Relaxed structures from a DFT study of In on Si's site in SiC (P63mc)

They can include metastable forms and reference structures, such as a clean host or a free molecule. Learned potentials proposed many of the starting structures, and made any amorphous part.

A periodic cell (C48InSi47, charge -1), relaxed in r2SCAN:
96
Lattice="0 0 10.0772 9.2335 5.3309 0 0 10.6619 0" pbc="T T T"
In 0.002 0.002 0.01
C 1.536 2.666 1.886
C 4.616 2.665 1.883
C -0.001 5.332 1.883
C 3.077 5.332 1.886
C 6.156 5.329 1.886
C 1.539 7.999 1.886
C 4.617 7.996 1.883
C 7.696 7.996 1.886
C 3.076 10.66 1.886
C 6.155 10.661 1.886
C 7.694 13.329 1.886
C -0.001 0 2.119
Si 3.073 1.775 2.514
Si 1.537 4.443 2.513
Si 4.615 4.442 2.513
Si 3.076 7.108 2.514
Si 6.157 7.105 2.515
Si 4.615 9.772 2.513
Si 7.693 9.773 2.513
Si 6.154 12.438 2.513
Si 9.232 12.442 2.515
Si 7.692 4.442 2.558
Si 9.232 7.108 2.558
Si 1.538 9.773 2.558
C 3.073 1.775 4.412
C 1.537 4.45 4.406
C 4.61 4.438 4.406
C 7.673 4.43 4.448
C 0 7.113 4.412
C 3.084 7.105 4.406
C 6.159 7.106 4.412
C 9.232 7.133 4.448
C 1.56 9.761 4.448
C 4.622 9.769 4.406
C 7.694 9.781 4.406
C 6.148 12.436 4.405
Si 0 0 5.047
Si 1.539 2.679 5.043
Si 4.613 2.663 5.036
Si 0 5.337 5.036
Si 3.078 5.331 5.032
Si 6.144 5.324 5.043
Si 1.55 7.99 5.043
Si 4.621 7.994 5.036
Si 7.694 8.009 5.043
Si 3.089 10.656 5.043
Si 6.156 10.662 5.032
Si 7.683 13.321 5.043
C 0 0 6.949
C 1.545 2.682 6.914
C 4.616 2.665 6.925
C 0 5.332 6.925
C 3.078 5.331 6.918
C 6.139 5.329 6.913
C 1.55 7.983 6.914
C 4.618 7.996 6.925
C 7.688 8.012 6.914
C 3.095 10.659 6.914
C 6.157 10.662 6.918
C 7.684 13.315 6.913
Si 1.572 0.908 7.549
Si 7.664 6.238 7.549
Si 0.001 8.849 7.549
Si 0.001 3.552 7.553
Si 3.082 3.56 7.561
Si 6.159 3.556 7.553
Si 1.543 6.214 7.561
Si 4.611 6.22 7.562
Si 3.077 8.887 7.553
Si 6.153 8.891 7.561
Si 7.693 11.546 7.562
Si 4.625 11.551 7.561
C 1.727 0.997 9.377
C 0.001 3.546 9.449
C 6.164 3.559 9.448
C 7.512 6.327 9.377
C 0.002 8.673 9.377
C 3.072 8.889 9.448
C 3.102 3.583 9.454
C 1.552 6.184 9.454
C 4.582 6.228 9.455
C 6.132 8.914 9.455
C 7.685 11.517 9.455
C 4.655 11.557 9.454
Si 1.57 2.681 10.062
Si 4.623 2.67 10.069
Si 0 5.322 10.069
Si 3.078 5.332 10.075
Si 6.128 5.35 10.061
Si 1.537 7.963 10.062
Si 4.609 8.001 10.069
Si 7.665 8.011 10.062
Si 3.107 10.681 10.062
Si 6.157 10.662 10.075
Si 7.698 13.295 10.062

A periodic cell (C48InSi47, charge +1), relaxed in r2SCAN:
96
Lattice="0 0 10.0772 9.2335 5.3309 0 0 10.6619 0" pbc="T T T"
Si 3.088 5.34 0.003
Si 1.563 7.984 0
Si 7.699 8.023 0
In 0.023 10.671 0.01
Si 6.169 10.662 0.004
C 1.54 2.665 1.879
C 4.617 2.665 1.875
C 0.003 5.331 1.876
C 3.078 5.334 1.879
C 6.156 5.329 1.882
C 1.541 8.002 1.885
C 4.619 7.997 1.876
C 7.701 7.995 1.884
C 3.078 10.661 1.881
C 6.158 10.659 1.88
C 7.693 13.327 1.881
C 9.231 15.99 2.099
Si 3.08 1.778 2.513
Si 1.543 4.445 2.512
Si 4.617 4.442 2.512
Si 0.002 7.11 2.513
Si 3.083 7.111 2.515
Si 6.16 7.108 2.512
Si 4.62 9.775 2.512
Si 7.7 9.776 2.514
Si 6.156 12.438 2.513
Si 0.009 1.782 2.556
Si 1.547 9.778 2.559
Si 7.693 15.102 2.555
C -0.001 1.8 4.437
C 3.072 1.773 4.404
C 1.536 4.449 4.399
C 4.608 4.437 4.399
C 7.671 4.429 4.439
C 3.083 7.105 4.401
C 6.157 7.105 4.403
C 1.558 9.761 4.441
C 4.621 9.768 4.4
C 7.695 9.78 4.401
C 6.146 12.433 4.399
C 9.231 12.442 4.404
Si 1.537 2.676 5.033
Si 4.607 2.66 5.029
Si 3.072 5.33 5.025
Si 6.138 5.323 5.031
Si 9.228 5.328 5.033
Si 1.543 7.99 5.032
Si 4.617 7.993 5.028
Si 7.691 8.004 5.031
Si 3.086 10.655 5.034
Si 6.152 10.658 5.026
Si 9.231 10.664 5.028
Si 7.678 13.317 5.031
C 0.003 0.002 6.94
C 1.543 2.682 6.904
C 4.612 2.663 6.917
C 3.076 5.331 6.91
C 6.133 5.324 6.902
C 1.55 7.984 6.906
C 4.614 7.996 6.915
C 7.689 8.013 6.903
C 3.093 10.658 6.905
C 6.154 10.66 6.91
C 9.232 10.661 6.915
C 7.677 13.31 6.902
Si 1.569 0.909 7.538
Si 6.148 3.55 7.542
Si 0 3.55 7.544
Si 1.534 6.213 7.548
Si 4.603 6.221 7.549
Si 7.647 6.232 7.525
Si 3.073 8.887 7.546
Si 6.147 8.885 7.546
Si 7.688 11.539 7.55
Si 9.218 14.171 7.526
Si 3.075 3.558 7.551
Si 4.618 11.547 7.551
C 1.72 0.994 9.366
C 0.011 3.55 9.438
C 3.098 3.587 9.442
C 1.546 6.203 9.439
C 4.585 6.232 9.441
C 7.497 6.325 9.36
C 3.08 8.894 9.44
C 6.144 8.897 9.438
C 4.652 11.549 9.442
C 7.688 11.513 9.442
C 9.226 13.992 9.361
C 6.162 14.217 9.436
Si 1.581 2.688 10.066
Si 0.007 5.328 10.071
Si 6.124 5.338 10.073
Si 4.619 8.001 10.072
Si 3.117 10.682 10.068
Si 4.629 13.333 10.071
Si 7.688 13.29 10.072

A periodic cell (C48InSi47, charge +1, atomic moments summing to 1.2 μB), relaxed in r2SCAN:
96
Lattice="0 0 10.0772 9.2335 5.3309 0 0 10.6619 0" pbc="T T T"
Si 3.085 5.335 0.004
Si 6.114 5.333 0.001
Si 1.566 7.966 0.001
Si 7.683 8.035 0.001
Si 6.162 10.664 0.004
Si 7.678 13.286 0
C 1.542 2.667 1.884
C 4.617 2.666 1.882
C 0 5.331 1.882
C 3.078 5.332 1.884
C 6.15 5.33 1.891
C 1.54 7.992 1.89
C 4.617 7.997 1.882
C 7.692 7.999 1.89
C 3.08 10.663 1.884
C 6.156 10.661 1.884
C 7.691 13.323 1.89
C 9.222 5.325 2.147
Si 0.002 1.808 2.549
Si 3.08 1.779 2.516
Si 1.539 4.447 2.516
Si 4.609 4.439 2.52
Si 3.083 7.104 2.52
Si 6.152 7.108 2.52
Si 1.566 9.759 2.549
Si 4.621 9.772 2.516
Si 7.694 9.78 2.52
Si 6.148 12.434 2.52
Si 9.231 12.435 2.52
Si 7.665 4.425 2.562
C 0 1.79 4.447
C 3.076 1.777 4.41
C 1.537 4.449 4.405
C 4.609 4.439 4.408
C 3.081 7.106 4.408
C 6.155 7.106 4.413
C 1.548 9.768 4.447
C 4.62 9.77 4.405
C 7.694 9.779 4.408
C 6.148 12.435 4.408
C 9.231 12.44 4.413
C 7.677 4.433 4.455
Si 1.547 2.68 5.035
Si 4.614 2.665 5.037
Si 0 5.332 5.035
Si 3.076 5.331 5.031
Si 6.138 5.328 5.04
Si 1.544 7.986 5.035
Si 4.617 7.996 5.034
Si 7.688 8.008 5.036
Si 3.093 10.663 5.035
Si 6.155 10.661 5.031
Si 7.683 13.314 5.04
Si 9.23 5.33 5.053
C 1.544 2.681 6.911
C 4.614 2.664 6.924
C -0.001 5.332 6.922
C 3.077 5.333 6.916
C 6.139 5.327 6.918
C 1.549 7.989 6.915
C 4.616 7.997 6.922
C 7.692 8.01 6.915
C 3.092 10.659 6.911
C 6.156 10.661 6.916
C 7.682 13.315 6.918
C 0.005 0.003 6.96
Si 1.577 0.912 7.543
Si 0.003 3.555 7.548
Si 7.66 6.236 7.533
Si 3.079 8.888 7.548
Si 9.23 14.178 7.535
Si 3.082 3.563 7.555
Si 6.152 3.552 7.551
Si 1.54 6.212 7.551
Si 4.606 6.223 7.555
Si 6.149 8.89 7.551
Si 7.691 11.54 7.555
Si 4.626 11.55 7.554
C 1.723 0.995 9.383
C 0.007 3.548 9.445
C 3.1 3.586 9.448
C 1.548 6.194 9.445
C 4.587 6.233 9.448
C 7.493 6.331 9.386
C 3.076 8.892 9.445
C 6.137 8.905 9.445
C 7.69 11.516 9.448
C 4.653 11.553 9.447
C 9.229 13.987 9.386
C 6.162 14.218 9.447
Si 1.577 2.694 10.065
Si 4.623 2.669 10.073
Si 0.004 5.326 10.074
Si 4.615 8.001 10.074
In 0.024 10.673 10.065
Si 3.121 10.679 10.066

A periodic cell (C48InSi47, atomic moments summing to 0.6 μB), relaxed in r2SCAN:
96
Lattice="0 0 10.0772 9.2335 5.3309 0 0 10.6619 0" pbc="T T T"
In 0.016 0.01 0.014
Si 3.08 5.34 0.002
Si 6.16 10.662 0.002
C 1.535 2.668 1.884
C 4.614 2.67 1.879
C 3.072 5.336 1.883
C 6.154 5.331 1.885
C 1.536 8.005 1.886
C 4.614 7.999 1.881
C 7.696 7.996 1.887
C 3.075 10.666 1.884
C 6.153 10.664 1.883
C 9.229 10.665 1.88
C 7.691 13.332 1.884
C 9.229 5.333 2.109
Si 3.074 1.781 2.515
Si 1.534 4.446 2.513
Si 4.61 4.447 2.514
Si 3.075 7.112 2.515
Si 6.153 7.109 2.515
Si 4.614 9.776 2.513
Si 7.691 9.776 2.515
Si 6.151 12.442 2.513
Si 9.229 12.443 2.514
Si 0.001 1.783 2.561
Si 7.689 4.444 2.559
Si 1.542 9.778 2.56
C 3.07 1.778 4.409
C 4.606 4.441 4.403
C 7.67 4.432 4.445
C 1.532 4.452 4.403
C 3.079 7.107 4.404
C 6.154 7.108 4.409
C 9.231 7.134 4.446
C 1.556 9.765 4.445
C 4.619 9.772 4.403
C 7.691 9.782 4.404
C 6.145 12.439 4.402
C 9.23 12.445 4.408
Si 1.537 2.68 5.038
Si 4.608 2.665 5.032
Si 3.072 5.333 5.027
Si 6.14 5.326 5.035
Si 9.23 5.333 5.04
Si 1.544 7.994 5.037
Si 4.615 7.998 5.03
Si 7.691 8.009 5.036
Si 3.087 10.659 5.038
Si 6.152 10.665 5.028
Si 9.229 10.669 5.032
Si 7.68 13.322 5.036
C 0 0.004 6.947
C 1.541 2.685 6.91
C 4.609 2.667 6.921
C 3.073 5.334 6.914
C 6.131 5.328 6.908
C 1.546 7.986 6.911
C 4.612 7.999 6.919
C 7.686 8.014 6.91
C 3.092 10.662 6.91
C 6.151 10.662 6.914
C 9.228 10.664 6.92
C 7.676 13.314 6.908
Si 1.571 0.912 7.542
Si 6.149 3.554 7.545
Si 7.653 6.235 7.529
Si 3.073 8.89 7.547
Si 9.232 8.885 7.548
Si 9.222 14.178 7.53
Si 3.076 3.563 7.556
Si 1.535 6.216 7.552
Si 4.604 6.224 7.552
Si 6.147 8.89 7.551
Si 7.686 11.543 7.554
Si 4.62 11.552 7.555
C 1.72 0.998 9.372
C 0.005 3.55 9.444
C 3.097 3.589 9.449
C 6.159 3.56 9.441
C 1.543 6.201 9.446
C 4.581 6.235 9.446
C 7.495 6.327 9.365
C 3.074 8.895 9.443
C 6.137 8.902 9.445
C 7.684 11.517 9.448
C 4.651 11.554 9.449
C 9.222 13.999 9.366
Si 1.574 2.688 10.066
Si 4.622 2.673 10.071
Si -0.001 5.327 10.071
Si 6.117 5.342 10.072
Si 1.551 7.98 10.073
Si 4.611 8.004 10.072
Si 7.685 8.023 10.075
Si 3.11 10.684 10.066
Si 7.684 13.291 10.069

A periodic cell (C48InSi47, charge -1), relaxed in r2SCAN:
96
Lattice="0 0 10.0772 9.2335 5.3309 0 0 10.6619 0" pbc="T T T"
Si 4.626 2.674 0.001
Si 0 5.322 0.004
Si 3.09 5.334 0.001
Si 6.163 5.335 0.004
Si 1.536 7.984 0.001
Si 4.608 8.005 0.001
Si 3.07 10.666 0.004
Si 6.143 10.665 0.001
Si 7.698 13.315 0.001
C 1.72 2.77 1.815
C 7.514 8.099 1.814
C 9.232 15.784 1.814
C 6.164 5.336 1.891
C 3.102 5.357 1.888
C 1.548 7.958 1.888
C 4.581 8.006 1.888
C 3.067 10.666 1.891
C 6.127 10.688 1.888
C 9.232 10.65 1.891
C 4.653 13.335 1.888
C 7.685 13.292 1.888
In 0 1.776 2.523
Si 3.104 1.801 2.505
Si 4.625 4.447 2.513
Si 1.573 4.453 2.505
Si 3.076 7.107 2.512
Si 6.127 7.131 2.505
Si 1.529 9.736 2.504
Si 4.603 9.779 2.513
Si 7.657 9.783 2.504
Si 6.154 12.438 2.512
Si 9.231 12.425 2.513
Si 7.701 15.068 2.505
C 3.076 1.782 4.411
C 1.542 4.438 4.411
C 4.618 4.443 4.41
C -0.001 7.103 4.41
C 3.077 7.108 4.407
C 6.156 7.113 4.411
C 1.532 9.771 4.411
C 4.612 9.775 4.41
C 7.689 9.768 4.411
C 6.155 12.438 4.407
C 7.699 15.102 4.411
C -0.001 1.776 4.638
Si 4.618 2.665 5.032
Si -0.001 5.324 5.029
Si 3.079 5.331 5.032
Si 6.161 5.334 5.029
Si 1.539 7.994 5.032
Si 4.615 7.997 5.032
Si 3.071 10.665 5.029
Si 6.154 10.662 5.032
Si 7.694 13.325 5.032
Si 0 -0.001 5.079
Si 1.539 2.665 5.08
Si 7.694 7.996 5.079
C 4.623 2.668 6.918
C 0 5.326 6.922
C 3.084 5.334 6.918
C 6.159 5.332 6.922
C 1.54 7.988 6.918
C 4.61 7.999 6.918
C 3.074 10.664 6.922
C 6.149 10.665 6.918
C 7.695 13.319 6.918
C 1.561 2.678 6.962
C 7.672 8.008 6.962
C 0 10.636 6.962
Si 1.539 0.889 7.571
Si 0.001 3.553 7.571
Si 3.098 3.564 7.561
Si 1.542 6.213 7.553
Si 4.621 6.224 7.553
Si 7.696 6.219 7.571
Si 0.001 8.863 7.561
Si 3.072 8.885 7.553
Si 6.137 8.896 7.561
Si 7.692 11.544 7.553
Si 4.614 11.556 7.553
Si 6.163 14.216 7.553
C 3.109 3.571 9.43
C 1.544 6.21 9.449
C 4.624 6.228 9.449
C 0.002 8.851 9.43
C 3.069 8.886 9.449
C 6.127 8.902 9.43
C 7.692 11.541 9.449
C 4.612 11.559 9.449
C 6.167 14.217 9.449
C 1.538 0.89 9.46
C 0.001 3.552 9.46
C 7.698 6.221 9.46
Si 1.572 2.684 10.068
Si 7.663 8.014 10.068
Si 0 10.625 10.068

A periodic cell (C48InSi47, charge +1), relaxed in r2SCAN:
96
Lattice="0 0 10.0772 9.2335 5.3309 0 0 10.6619 0" pbc="T T T"
Si 0.007 5.331 0
Si 3.079 10.671 0
C 1.707 2.768 1.81
C 7.488 8.102 1.792
C 9.217 15.773 1.794
C 0.005 5.324 1.886
C 6.157 5.335 1.883
C 3.094 5.364 1.881
C 1.534 7.979 1.878
C 4.578 8.014 1.881
C 3.071 10.674 1.886
C 6.133 10.674 1.879
C 4.646 13.33 1.882
C 7.685 13.29 1.881
In 0.011 1.785 2.526
Si 3.11 1.804 2.515
Si 1.579 4.461 2.515
Si 4.626 4.451 2.52
Si 0 7.101 2.521
Si 3.081 7.116 2.523
Si 6.118 7.121 2.517
Si 1.551 9.759 2.524
Si 4.609 9.78 2.521
Si 7.687 9.797 2.526
Si 6.163 12.441 2.524
Si 7.687 15.068 2.515
C 3.074 1.785 4.41
C 1.543 4.443 4.41
C 4.618 4.447 4.407
C 7.698 4.444 4.407
C -0.001 7.109 4.409
C 3.076 7.113 4.406
C 6.154 7.116 4.409
C 1.532 9.778 4.412
C 4.61 9.78 4.41
C 7.691 9.774 4.414
C 6.155 12.442 4.407
C 9.232 7.113 4.619
Si 4.612 2.668 5.036
Si 0.001 5.329 5.035
Si 3.076 5.335 5.036
Si 6.156 5.334 5.033
Si 1.535 7.998 5.036
Si 4.61 8.001 5.036
Si 3.069 10.67 5.037
Si 6.148 10.665 5.037
Si 7.691 13.327 5.036
Si 1.539 2.671 5.082
Si 9.226 5.33 5.081
Si 7.686 7.998 5.081
C 4.623 2.671 6.917
C 0.001 5.331 6.921
C 3.084 5.339 6.916
C 6.157 5.336 6.918
C 1.541 7.993 6.917
C 4.609 8.004 6.917
C 3.075 10.668 6.922
C 6.15 10.671 6.918
C 7.693 13.323 6.916
C 1.56 2.682 6.959
C 7.674 8.013 6.956
C 0 10.643 6.956
Si 6.158 3.556 7.549
Si 1.539 0.893 7.564
Si 0.001 3.558 7.564
Si 3.095 3.568 7.558
Si 1.54 6.217 7.551
Si 4.617 6.227 7.55
Si 7.689 6.222 7.559
Si 3.07 8.89 7.551
Si 6.134 8.898 7.554
Si 7.692 11.548 7.551
Si 4.611 11.558 7.553
Si 9.229 14.196 7.552
C 3.11 3.575 9.427
C 1.545 6.216 9.446
C 4.625 6.232 9.445
C 7.695 6.222 9.449
C 0.002 8.852 9.423
C 3.071 8.892 9.445
C 6.126 8.907 9.426
C 7.696 11.544 9.445
C 4.614 11.56 9.447
C 6.168 14.22 9.444
C 1.541 0.893 9.454
C 0.005 3.557 9.454
Si 7.676 8.017 10.041
Si 0.006 10.637 10.043
Si 1.579 2.689 10.059
Si 4.63 2.677 10.073
Si 3.094 5.34 10.073
Si 6.163 5.337 10.074
Si 1.543 7.994 10.07
Si 4.612 8.008 10.073
Si 6.154 10.671 10.071
Si 7.7 13.321 10.073

A periodic cell (C48InSi47, charge +1, atomic moments summing to 1.2 μB), relaxed in r2SCAN:
96
Lattice="0 0 10.0772 9.2335 5.3309 0 0 10.6619 0" pbc="T T T"
Si 0.005 5.331 -0.001
Si 6.156 5.33 0.001
Si 3.08 10.665 -0.001
C 1.707 2.764 1.811
C 7.488 8.107 1.812
C 9.225 15.76 1.813
C 0.002 5.322 1.888
C 6.159 5.333 1.89
C 3.097 5.356 1.881
C 1.542 7.965 1.882
C 4.581 8.011 1.883
C 3.07 10.668 1.888
C 6.129 10.68 1.881
C 4.646 13.331 1.881
C 7.688 13.289 1.884
In 0.016 1.786 2.514
Si 3.112 1.797 2.507
Si 4.622 4.446 2.517
Si 1.575 4.463 2.506
Si 3.08 7.109 2.522
Si 6.11 7.114 2.521
Si 1.556 9.74 2.523
Si 4.607 9.778 2.521
Si 7.674 9.806 2.522
Si 6.157 12.44 2.522
Si 9.232 12.429 2.521
Si 7.678 15.06 2.522
C 3.079 1.78 4.407
C 1.543 4.441 4.407
C 4.617 4.442 4.408
C 0 7.103 4.412
C 3.075 7.109 4.409
C 6.147 7.109 4.416
C 1.534 9.77 4.417
C 4.613 9.775 4.412
C 7.69 9.771 4.416
C 6.155 12.436 4.409
C 7.691 15.096 4.416
C 9.219 7.099 4.658
Si 0.003 5.327 5.035
Si 3.081 5.334 5.034
Si 6.152 5.328 5.039
Si 1.537 7.991 5.039
Si 4.608 8 5.039
Si 3.076 10.665 5.036
Si 6.15 10.663 5.039
Si 4.621 13.328 5.034
Si 7.694 13.318 5.04
Si 1.559 2.677 5.065
Si 7.666 8.005 5.079
Si 9.226 15.964 5.081
C 0.002 5.327 6.923
C 3.083 5.335 6.916
C 6.157 5.331 6.925
C 1.54 7.99 6.923
C 4.609 7.999 6.923
C 3.075 10.664 6.923
C 6.152 10.665 6.923
C 4.624 13.328 6.916
C 7.694 13.318 6.923
C 1.55 2.671 6.953
C 7.679 8.004 6.965
C -0.001 10.642 6.966
Si 3.102 3.567 7.549
Si 0.002 3.559 7.564
Si 1.543 6.215 7.552
Si 4.618 6.224 7.554
Si 7.688 6.215 7.567
Si 0 8.861 7.557
Si 3.073 8.887 7.554
Si 6.136 8.896 7.556
Si 1.544 11.548 7.565
Si 7.695 11.544 7.553
Si 4.615 11.555 7.552
Si 6.161 14.214 7.554
C 3.108 3.571 9.42
C 1.544 6.213 9.447
C 4.624 6.227 9.448
C 0.002 8.854 9.439
C 3.072 8.889 9.449
C 6.131 8.9 9.438
C 7.696 11.542 9.448
C 4.614 11.557 9.447
C 6.166 14.217 9.448
C 1.543 0.893 9.459
C 0.007 3.555 9.458
C 7.694 6.218 9.461
Si 7.68 8.011 10.043
Si 0.005 10.639 10.045
Si 1.581 2.689 10.053
Si 4.627 2.672 10.071
Si 3.09 5.336 10.071
Si 1.545 7.986 10.073
Si 4.608 8 10.075
Si 6.15 10.672 10.072
Si 7.693 13.317 10.076

A periodic cell (C48InSi47, atomic moments summing to 0.6 μB), relaxed in r2SCAN:
96
Lattice="0 0 10.0772 9.2335 5.3309 0 0 10.6619 0" pbc="T T T"
C 1.712 2.763 1.809
C 7.493 8.094 1.795
C 9.218 15.77 1.797
C 0.003 5.316 1.884
C 6.158 5.328 1.883
C 3.097 5.356 1.881
C 1.538 7.969 1.879
C 4.579 8.006 1.88
C 3.069 10.666 1.885
C 6.132 10.67 1.879
C 4.649 13.325 1.88
C 7.685 13.284 1.88
In 0.012 1.778 2.527
Si 3.107 1.797 2.508
Si 4.623 4.441 2.513
Si 1.576 4.452 2.507
Si 3.077 7.107 2.516
Si 6.116 7.115 2.511
Si 1.544 9.747 2.516
Si 4.605 9.774 2.515
Si 7.678 9.788 2.516
Si 6.159 12.432 2.516
Si 9.231 12.423 2.514
Si 7.686 15.059 2.51
C 3.075 1.778 4.408
C 1.544 4.434 4.408
C 4.618 4.439 4.405
C 0 7.101 4.407
C 3.076 7.105 4.404
C 6.155 7.109 4.408
C 1.532 9.771 4.411
C 4.612 9.771 4.407
C 7.692 9.764 4.411
C 6.156 12.433 4.404
C 7.698 15.099 4.407
C -0.001 1.774 4.625
Si 0.003 5.321 5.03
Si 3.079 5.328 5.031
Si 6.158 5.328 5.029
Si 1.538 7.991 5.031
Si 4.613 7.994 5.032
Si 3.073 10.663 5.031
Si 6.152 10.657 5.032
Si 4.617 13.323 5.03
Si 7.693 13.32 5.03
Si 1.541 2.663 5.078
Si 7.69 7.991 5.08
Si 9.229 15.987 5.079
C 0 5.323 6.918
C 3.083 5.331 6.915
C 6.157 5.328 6.918
C 1.539 7.986 6.915
C 4.61 7.996 6.915
C 3.074 10.66 6.92
C 6.151 10.662 6.915
C 4.623 13.326 6.914
C 7.694 13.316 6.913
C 1.56 2.673 6.958
C 7.674 8.004 6.958
C -0.001 10.634 6.957
Si 1.541 6.21 7.548
Si 4.619 6.221 7.548
Si 3.071 8.882 7.548
Si 7.693 11.541 7.549
Si 4.614 11.552 7.547
Si 6.161 14.211 7.547
Si 0.002 3.551 7.564
Si 3.096 3.561 7.555
Si 7.692 6.214 7.56
Si 6.137 8.892 7.553
Si 1.54 11.547 7.564
Si 9.232 14.189 7.553
C 3.109 3.568 9.425
C 1.544 6.208 9.445
C 4.623 6.224 9.444
C 0 8.845 9.425
C 3.07 8.884 9.444
C 6.125 8.899 9.425
C 7.693 11.537 9.444
C 4.612 11.553 9.444
C 6.166 14.213 9.443
C 0.003 3.549 9.455
C 7.694 6.214 9.452
C 1.539 11.549 9.455
Si 7.669 8.008 10.042
Si 0.001 10.626 10.045
Si 1.575 2.682 10.058
Si 0.002 5.322 10.074
Si 3.09 5.331 10.071
Si 6.159 5.328 10.073
Si 1.539 7.984 10.069
Si 4.608 8 10.071
Si 3.073 10.662 10.074
Si 6.147 10.663 10.068
Si 4.626 13.331 10.071
Si 7.696 13.312 10.071

A periodic cell (C92InSi91, charge -1), relaxed in r2SCAN:
184
Lattice="1.5389 7.9964 10.0772 10.7724 7.9964 0 -9.2335 10.6619 0" pbc="T T T"
Si -3.087 5.333 0.001
Si -0.001 5.323 0.009
Si 3.086 5.335 0.002
Si 6.159 5.333 0.008
Si -4.622 7.999 0.005
Si -1.542 7.989 0.01
Si 1.54 7.99 0.01
Si 4.62 7.999 0.006
Si 7.699 7.996 0.008
Si -6.163 10.667 0.009
Si -3.083 10.659 0.009
Si -0.003 10.655 0.009
Si 3.073 10.659 0.008
Si 6.147 10.665 0.001
Si -4.612 13.331 0.005
Si -1.538 13.323 0.009
Si 1.542 13.324 0.007
Si 4.619 13.322 0.007
Si 0.001 15.982 0.003
Si 3.079 15.985 0.004
C 1.728 2.776 1.814
C 9.042 10.771 1.812
C 1.537 18.437 1.814
C -0.001 5.327 1.896
C 3.102 5.365 1.891
C -4.624 8.005 1.894
C -1.542 7.994 1.897
C 1.539 7.995 1.897
C 4.622 8.005 1.894
C 7.698 7.997 1.895
C -6.162 10.665 1.896
C -3.081 10.655 1.896
C -0.005 10.655 1.897
C 3.064 10.657 1.895
C 6.116 10.663 1.89
C -4.576 13.328 1.892
C -1.533 13.312 1.896
C 1.54 13.316 1.895
C 4.617 13.316 1.894
C 7.67 13.361 1.89
C -3.071 15.995 1.894
C -0.016 15.953 1.892
C 3.095 15.955 1.892
Si -1.574 4.457 2.511
Si 1.573 4.458 2.512
Si -3.09 7.119 2.525
Si -0.001 7.101 2.526
Si 3.088 7.12 2.525
Si 6.162 7.112 2.524
Si -4.628 9.778 2.525
Si -1.543 9.768 2.527
Si 1.532 9.77 2.527
Si 4.603 9.777 2.525
Si 7.664 9.793 2.51
In 10.771 9.772 2.528
Si -3.065 12.432 2.525
Si 0.003 12.431 2.526
Si 3.077 12.432 2.525
Si 6.151 12.437 2.521
Si -6.127 12.461 2.512
Si -4.608 15.107 2.521
Si -1.541 15.086 2.523
Si 1.54 15.092 2.522
Si 4.621 15.09 2.523
Si 0.003 17.73 2.511
Si 3.072 17.732 2.512
C 1.543 4.438 4.417
C -0.002 7.104 4.42
C 3.08 7.109 4.42
C -4.624 9.773 4.419
C -1.543 9.77 4.42
C 1.536 9.771 4.421
C 4.614 9.773 4.421
C 7.695 9.775 4.415
C -6.158 12.442 4.418
C -3.077 12.435 4.419
C 0 12.436 4.42
C 3.077 12.437 4.419
C 6.155 12.437 4.417
C 9.228 12.434 4.415
C -4.613 15.103 4.416
C -1.54 15.101 4.418
C 1.538 15.1 4.418
C 4.616 15.101 4.418
C 7.69 15.105 4.421
C -3.076 17.77 4.419
C 0.003 17.765 4.418
C 3.071 17.766 4.418
C 1.538 20.433 4.653
Si -0.002 5.32 5.034
Si -1.541 7.993 5.044
Si 1.538 7.993 5.043
Si 4.619 7.996 5.044
Si -3.084 10.659 5.04
Si -0.003 10.659 5.044
Si 3.076 10.66 5.045
Si 6.16 10.659 5.041
Si -4.619 13.326 5.04
Si -1.54 13.326 5.041
Si 1.539 13.325 5.044
Si 4.617 13.327 5.041
Si 7.694 13.324 5.042
Si -6.154 15.989 5.039
Si -3.077 15.993 5.041
Si 0.001 15.992 5.043
Si 3.075 15.993 5.043
Si 6.152 15.993 5.043
Si -1.533 18.66 5.038
Si 4.606 18.661 5.037
Si 9.231 10.66 5.083
Si 1.537 18.654 5.086
Si 3.079 21.323 5.085
C 1.538 7.99 6.93
C -3.085 10.658 6.924
C -0.004 10.66 6.931
C 3.078 10.662 6.931
C 6.158 10.661 6.928
C -4.613 13.326 6.931
C -1.54 13.33 6.925
C 1.539 13.325 6.932
C 4.617 13.332 6.926
C 7.692 13.327 6.933
C 10.768 13.318 6.923
C -6.148 15.989 6.926
C -3.076 15.994 6.931
C 0 15.988 6.935
C 3.077 15.988 6.935
C 6.153 15.994 6.932
C 9.231 15.989 6.931
C -4.616 18.659 6.932
C -1.537 18.658 6.932
C 4.611 18.657 6.931
C 1.538 18.634 6.971
C -0.018 21.33 6.968
C 3.097 21.331 6.969
Si -1.551 11.554 7.549
Si -7.695 16.865 7.549
Si -0.002 8.881 7.565
Si 3.077 8.883 7.565
Si 1.537 11.549 7.566
Si 4.625 11.555 7.551
Si 7.689 11.553 7.578
Si -3.079 14.217 7.561
Si -0.001 14.213 7.564
Si 3.077 14.213 7.565
Si 6.156 14.218 7.562
Si 9.235 14.211 7.563
Si -4.616 16.882 7.563
Si -1.537 16.881 7.564
Si 1.538 16.869 7.581
Si 4.613 16.882 7.564
Si 7.694 16.88 7.562
Si -3.076 19.547 7.563
Si -0.001 19.544 7.575
Si 3.076 19.544 7.575
Si 6.15 19.546 7.559
Si 1.539 22.207 7.573
Si 4.626 22.213 7.577
C -1.564 11.562 9.424
C 4.638 11.564 9.426
C 3.078 24.848 9.425
C 3.074 8.886 9.456
C 1.537 11.548 9.457
C -3.083 14.221 9.455
C -0.003 14.211 9.459
C 3.078 14.212 9.46
C 6.161 14.222 9.456
C 9.237 14.213 9.458
C -4.619 16.884 9.458
C -1.54 16.879 9.46
C 1.537 16.87 9.472
C 4.616 16.88 9.46
C 7.696 16.882 9.456
C 10.772 16.88 9.456
C -3.079 19.548 9.459
C -0.004 19.541 9.468
C 3.075 19.542 9.467
C 6.147 19.544 9.454
C -1.537 22.216 9.467
C 1.54 22.203 9.464
C 4.626 22.207 9.466
Si -0.032 10.677 10.066
Si 3.107 10.679 10.068
Si 3.077 26.617 10.067
